Relaxed surfaces of AlLi2In4Se4As3 (Cmc21)

Miller indices refer to the conventional cell with roughly a = 4.2 Å, b = 51.4 Å, c = 6.8 Å. A slab's termination, or an adsorbate's site, needn't be the most stable one. Unless it was free, the lattice is the bulk crystal's, which may come from another functional.

A (010) slab (2 Al, 6 As, 8 In, 4 Li and 8 Se atoms), relaxed in r2SCAN+rVV10 with the first 16 atoms held:
28
Lattice="4.1508 0 0 0 6.9053 0 0 0 37.4717" pbc="T T F"
Se 0 4.21 11.577
Li 0 6.854 11.561
Se 0 0.815 13.957
Li 0 3.378 14.019
Se 2.075 4.223 15.189
In 2.075 6.814 15.24
As 2.075 0.865 17.671
In 2.075 3.479 17.671
In 0 0.016 18.984
As 0 4.316 19
As 0 0.865 21.461
In 0 3.469 21.482
In 2.075 0.016 22.777
As 2.075 4.318 22.798
As 2.075 0.863 25.258
In 2.075 3.468 25.275
Se 0 0.686 7.113
Li 0 3.229 7.479
Al 2.075 0.035 8.27
Se 2.075 4.455 8.275
Se 2.075 1.013 10.473
Al 2.075 3.451 10.46
In 0 0.003 26.564
As 0 4.297 26.606
Se 0 0.767 29.047
In 0 3.391 29.074
Li 2.075 6.594 29.887
Se 2.075 4.149 30.432

A (170) slab (6 Al, 18 As, 24 In, 12 Li and 24 Se atoms), relaxed in r2SCAN+rVV10 with the first 28 atoms held:
84
Lattice="6.9053 0 0 0 29.3577 0 0 0 23.0122" pbc="T T F"
Se 4.21 13.212 10.793
Li 6.854 13.198 10.785
Se 4.223 17.378 10.777
In 6.814 17.422 10.802
In 0.016 21.702 10.851
As 4.316 21.717 10.859
In 0.016 26.025 10.925
As 4.318 26.044 10.935
In 0.026 1.006 11.007
As 4.318 1.006 11.007
Li 6.831 5.206 11.011
Se 4.268 5.261 11.042
Al 0.015 9.338 10.975
Se 4.475 9.314 10.961
Al 3.468 11.202 12.037
Se 0.815 15.28 11.971
Li 3.378 15.334 12.002
As 0.865 19.535 12.005
In 3.479 19.535 12.005
Se 1.022 11.227 12.051
As 0.865 23.855 12.077
In 3.469 23.873 12.087
In 3.361 3.119 12.21
Se 0.77 3.163 12.235
Se 0.757 7.328 12.219
Li 3.402 7.343 12.227
As 0.863 28.182 12.153
In 3.468 28.196 12.161
As 4.085 23.942 6.849
As 4.101 28.199 6.942
As 4.112 3.085 7.001
Se 4.118 19.612 7.069
Se 4.048 7.248 7.22
Se 4.424 11.295 7.357
Se 4.035 15.194 7.395
Li 6.463 15.188 7.544
Li 6.425 7.219 7.645
In 6.487 23.937 7.659
In 6.515 19.567 7.776
In 6.498 28.227 7.756
In 6.484 3.153 7.89
Al 6.594 11.27 8.152
Se 0.971 13.194 8.348
Se 0.779 17.381 8.302
As 0.869 21.762 8.32
In 3.545 21.849 8.331
In 3.576 0.969 8.433
Li 3.401 17.384 8.354
As 0.889 26.052 8.414
In 3.57 26.059 8.37
As 0.9 0.978 8.51
In 3.455 5.171 8.485
Al 3.501 13.241 8.476
Se 0.778 5.256 8.616
Li 3.489 9.209 8.566
Se 0.765 9.246 8.69
Se 4.218 11.294 14.322
Li 0.036 11.331 14.447
Se 4.231 15.285 14.397
Al 0.049 7.3 14.536
In 0.002 15.369 14.528
As 4.352 19.563 14.502
In 0.123 19.572 14.579
In 0.118 23.839 14.643
As 4.341 23.846 14.598
Se 4.232 3.16 14.71
Li 6.854 3.157 14.658
Se 4.424 7.347 14.664
In 0.093 28.049 14.681
As 4.322 28.136 14.692
Al 3.141 9.271 14.86
In 3.031 17.388 15.123
In 3.062 0.973 15.236
In 3.045 21.671 15.256
Li 2.973 13.321 15.367
In 3.034 25.961 15.353
Li 3.01 5.352 15.468
Se 0.582 5.347 15.618
Se 0.972 9.246 15.655
Se 0.595 13.292 15.792
Se 0.666 0.929 15.943
As 0.659 17.455 16.011
As 0.648 21.699 16.07
As 0.632 25.956 16.163

A (1 21 0) slab (10 Al, 30 As, 40 In, 20 Li and 40 Se atoms), relaxed in r2SCAN+rVV10 with the first 28 atoms held:
140
Lattice="6.9053 0 0 0 50.5009 0 0 0 23.204" pbc="T T F"
Se 4.21 27.98 11.407
Li 6.854 27.972 11.393
Se 0.815 32.764 11.364
Li 3.378 32.796 11.418
Se 4.223 35.178 11.379
In 6.814 35.204 11.423
As 0.865 40.014 11.424
In 3.479 40.014 11.424
Se 1.022 25.632 11.504
Al 3.468 25.617 11.479
In 0.016 42.468 11.509
As 4.316 42.477 11.523
As 0.865 47.302 11.549
In 3.469 47.313 11.568
In 0.016 49.758 11.636
As 0.863 4.093 11.681
In 3.468 4.101 11.696
Se 4.475 20.937 11.7
Al 0.015 20.952 11.725
As 4.318 49.768 11.655
In 0.026 6.555 11.78
As 4.318 6.555 11.78
Se 0.77 11.391 11.825
In 3.361 11.366 11.781
Se 4.268 13.805 11.84
Li 6.831 13.773 11.786
Se 0.757 18.589 11.797
Li 3.402 18.598 11.811
As 0.736 47.23 6.933
As 4.197 50.075 7.04
As 0.747 3.995 7.083
As 4.221 6.829 7.139
Se 0.986 32.362 7.145
Se 0.729 39.859 7.117
Se 4.212 42.571 7.097
As 0.74 11.268 7.204
As 4.207 14.095 7.264
Se 0.702 18.278 7.354
Se 4.175 21.005 7.415
Se 4.487 27.862 7.47
Li 6.7 34.469 7.527
Se 4.252 34.696 7.499
Li 3.213 40.262 7.518
Se 0.711 25.286 7.624
In 3.14 47.806 7.663
In 6.608 49.468 7.719
In 3.157 4.583 7.787
Li 6.561 20.487 7.777
Li 3.31 25.62 7.799
In 6.598 42.049 7.77
In 6.625 6.247 7.873
In 3.157 11.843 7.901
Al 3.068 32.794 7.899
In 6.615 13.521 8.013
In 2.985 18.923 7.992
Al 6.668 27.346 8.169
Se 0.985 29.026 9.22
Li 6.822 31.473 9.195
Se 0.832 36.274 9.218
Li 3.428 36.258 9.219
Se 4.235 38.787 9.253
As 0.849 43.73 9.343
In 0.025 46.238 9.269
As 4.297 46.171 9.345
In 3.503 0.468 9.43
In 0.044 2.995 9.406
Al 3.449 28.977 9.353
Se 4.179 31.265 9.41
In 6.841 38.662 9.359
In 3.479 43.676 9.351
As 0.865 0.496 9.486
As 4.315 2.961 9.499
In 3.514 7.748 9.524
Li 6.83 17.424 9.532
As 0.873 7.786 9.626
As 4.322 10.228 9.623
In 0.071 10.326 9.562
In 3.414 14.991 9.627
Li 3.508 22.039 9.553
Se 0.79 21.999 9.689
Se 4.5 24.42 9.677
Se 0.787 15.015 9.776
Se 4.26 17.43 9.765
Al 0.049 24.294 9.75
Se 0.808 29.139 13.439
Se 4.24 31.554 13.428
Se 1.047 22.149 13.527
Al 3.502 22.275 13.454
Se 4.243 24.57 13.515
In 6.866 31.578 13.577
In 3.523 36.243 13.642
As 0.869 36.341 13.581
As 4.325 38.783 13.578
Li 0.056 24.531 13.651
Li 3.377 29.145 13.672
In 0.062 38.821 13.681
As 0.862 43.608 13.705
As 4.318 46.073 13.718
In 3.388 7.908 13.845
Se 0.727 15.304 13.794
In 3.496 43.575 13.798
In 0.05 46.102 13.774
In 3.478 0.331 13.935
As 0.845 0.398 13.859
As 4.301 2.839 13.861
In 0.026 2.894 13.853
Al 6.901 17.593 13.851
Se 0.782 7.782 13.951
Se 4.285 10.295 13.986
Li 6.881 10.311 13.985
Li 3.37 15.096 14.009
Se 4.438 17.543 13.984
Al 3.216 19.223 15.035
In 6.438 27.646 15.212
In 3.162 33.049 15.191
Al 6.521 13.775 15.306
In 6.609 34.726 15.303
In 3.172 40.322 15.331
In 3.145 4.521 15.434
Li 6.763 20.949 15.405
Li 3.108 26.082 15.427
In 6.609 41.986 15.417
In 3.155 47.602 15.485
In 6.593 49.264 15.541
Se 4.164 21.284 15.58
Li 6.665 6.308 15.686
Se 0.799 11.873 15.705
Li 3.247 12.1 15.677
Se 1.035 18.707 15.735
Se 0.723 25.565 15.79
Se 4.154 28.291 15.85
As 0.754 32.474 15.94
As 4.193 35.302 16
Se 0.759 3.998 16.107
Se 4.182 6.71 16.087
Se 4.438 14.208 16.059
As 0.769 39.741 16.065
As 4.2 42.575 16.121
As 0.745 46.995 16.164
As 4.188 49.84 16.271

A (110) slab (6 Al, 18 As, 24 In, 12 Li and 24 Se atoms), relaxed in r2SCAN+rVV10:
84
Lattice="6.9053 0 0 0 25.5954 0 0 0 26.3967" pbc="T T F"
Se 0.796 4.946 7.067
As 4.264 9.74 7.231
Se 4.29 2.352 7.471
Li 6.733 2.706 7.505
As 0.794 12.541 7.514
Li 3.154 4.527 7.646
In 6.67 10.206 8.046
As 4.21 17.214 8.016
In 3.2 11.89 8.184
Se 0.785 19.873 8.489
In 6.596 17.594 8.918
Se 1.13 0.983 9.096
In 3.189 19.28 9.143
Se 4.571 24.422 9.126
Al 3.65 1.082 9.235
In 6.861 5.934 9.176
In 3.531 8.436 9.405
Se 4.265 5.966 9.459
As 0.891 8.408 9.562
Al 6.761 24.78 9.792
In 0.071 13.348 9.906
As 4.341 13.373 10.032
In 3.523 15.86 10.207
As 0.89 15.834 10.376
Li 6.855 20.741 10.785
Se 4.277 20.741 10.923
Li 3.495 23.198 11.068
Li 0.082 2.196 11.216
Se 0.841 23.134 11.164
Se 0.884 4.59 11.312
Se 4.321 2.078 11.372
Li 3.459 4.584 11.426
As 4.352 9.5 11.71
In 0.072 9.49 11.81
As 0.893 11.982 12.015
In 3.513 11.954 12.111
As 4.341 16.84 12.526
In 0.065 16.858 12.692
Se 0.824 19.351 12.735
In 3.418 19.254 12.963
Al 3.531 0.743 13.164
Se 1.077 0.771 13.186
Al 0.078 24.179 13.232
Se 4.53 24.151 13.211
In 6.871 5.668 13.434
Se 4.276 5.571 13.662
In 3.518 8.064 13.705
As 0.889 8.082 13.871
In 0.06 12.968 14.286
As 4.346 12.94 14.381
In 3.525 15.432 14.587
As 0.9 15.423 14.687
Li 0.007 20.338 14.971
Se 0.868 22.844 15.025
Se 4.337 20.333 15.085
Se 4.294 1.788 15.232
Li 3.535 22.726 15.181
Li 0.042 1.724 15.329
Se 0.825 4.181 15.474
Li 3.402 4.181 15.612
As 4.343 9.088 16.02
In 0.07 9.062 16.19
As 0.888 11.55 16.365
In 3.524 11.575 16.491
Al 3.309 0.142 16.605
As 4.344 16.514 16.835
Se 0.813 18.957 16.938
In 0.079 16.486 16.992
In 3.408 18.988 17.221
Al 0.198 23.84 17.162
Se 1.119 0.5 17.271
In 6.641 5.643 17.253
Se 4.582 23.939 17.301
In 3.143 7.328 17.479
Se 4.238 5.049 17.907
In 6.652 13.032 18.213
As 0.758 7.709 18.381
In 3.218 14.717 18.351
Li 6.606 20.395 18.751
As 4.246 12.381 18.882
Li 3.28 22.216 18.892
Se 0.837 22.57 18.926
As 0.811 15.183 19.166
Se 4.249 19.976 19.329
